Relaxed point defects in TiPtSn (F-43m)

Each is one defect in a periodic cell, named by the atoms that it adds and removes. Nearby atoms may have rearranged, and its site needn't be the most stable one. Unless it was free, the lattice is the bulk crystal's, which may come from another functional.

One interstitial H atom (HPt16Sn16Ti16, charge -1), relaxed in r2SCAN:
49
Lattice="-6.1883 6.1883 -6.1883 6.1883 6.1883 -6.1883 -6.1883 -6.1883 -6.1883" pbc="T T T"
Ti -3.224 6.311 -15.375
H -4.217 7.313 -14.379
Pt -4.687 4.58 -13.907
Sn -9.28 0.002 -12.364
Sn -6.223 3.067 -12.369
Ti -3.115 3.09 -12.399
Ti -6.185 6.185 -12.404
Sn -3.088 6.187 -12.402
Ti -3.092 9.282 -12.405
Pt -4.636 7.731 -10.856
Pt -4.643 1.542 -10.842
Pt -1.554 4.649 -10.844
Sn -9.28 -3.053 -9.311
Sn -6.229 0.009 -9.304
Ti -3.104 0.005 -9.306
Sn -0.006 -0.002 -9.315
Sn -9.276 3.098 -9.313
Ti -6.183 3.1 -9.287
Sn -3.095 3.098 -9.301
Ti 0.004 3.093 -9.312
Ti -3.101 6.196 -9.298
Sn -0.005 6.192 -9.302
Ti -0.002 9.278 -9.287
Pt -4.643 -1.529 -7.771
Pt -1.547 1.544 -7.768
Pt 1.552 4.645 -7.769
Pt -4.635 4.66 -7.763
Pt -1.562 7.734 -7.762
Pt -7.673 1.598 -7.713
Sn -6.222 -3.057 -6.245
Ti -3.118 -3.088 -6.222
Ti -6.183 0.022 -6.21
Sn -3.096 0.011 -6.215
Sn -6.156 3.131 -6.182
Ti -3.086 3.102 -6.207
Sn 0.014 3.08 -6.232
Ti -0.007 6.183 -6.205
Sn 3.087 6.192 -6.213
Pt -4.687 -4.596 -4.731
Pt -1.554 -1.532 -4.664
Pt -4.636 1.549 -4.653
Pt -1.508 4.613 -4.699
Pt 4.628 4.649 -4.665
Ti -3.101 0.011 -3.114
Sn -0.005 0.01 -3.121
Ti -0.008 3.104 -3.128
Sn 3.087 3.101 -3.122
Pt -1.562 1.55 -1.579
Ti -0.003 0.024 -0.035

One interstitial H atom (HPt16Sn16Ti16, atomic moments summing to 0.8 μB), relaxed in r2SCAN:
49
Lattice="-6.1883 6.1883 -6.1883 6.1883 6.1883 -6.1883 -6.1883 -6.1883 -6.1883" pbc="T T T"
Ti -3.16 6.254 -15.433
H -4.215 7.259 -14.431
Pt -4.671 4.597 -13.919
Sn -6.217 3.081 -12.374
Ti -3.109 3.096 -12.391
Ti -6.193 6.181 -12.395
Sn -3.091 6.193 -12.404
Pt -4.646 1.551 -10.841
Pt -1.555 4.652 -10.844
Sn -6.21 0.002 -9.311
Ti -3.104 0.011 -9.3
Sn 0 0.002 -9.311
Ti -6.187 3.107 -9.29
Sn -3.099 3.103 -9.299
Ti -0.005 3.103 -9.318
Ti -3.104 6.2 -9.299
Sn -0.008 6.196 -9.299
Ti -0.009 9.284 -9.291
Pt -4.646 -1.527 -7.762
Pt -1.547 1.548 -7.765
Pt 1.548 4.645 -7.765
Pt -4.643 4.661 -7.758
Pt -1.562 7.741 -7.758
Pt -7.692 1.582 -7.731
Sn -6.216 -3.062 -6.231
Ti -3.11 -3.08 -6.215
Ti -6.188 0.02 -6.203
Sn -3.099 0.014 -6.21
Sn -6.172 3.125 -6.188
Ti -3.099 3.1 -6.21
Sn 0.009 3.086 -6.226
Ti 3.1 3.104 -6.205
Sn -3.086 6.185 -6.195
Ti -0.004 6.194 -6.207
Sn 3.084 6.197 -6.209
Pt -4.67 -4.608 -4.715
Pt -1.555 -1.531 -4.661
Pt 1.548 1.548 -4.668
Pt -4.643 1.555 -4.652
Pt -1.527 4.628 -4.683
Pt 4.627 4.651 -4.661
Sn -3.091 -3.091 -3.12
Ti -3.104 0.011 -3.111
Sn -0.008 0.014 -3.117
Sn -3.086 3.118 -3.127
Ti -0.004 3.103 -3.115
Sn 3.084 3.104 -3.116
Pt -1.562 1.555 -1.572
Ti -0.01 0.019 -0.026
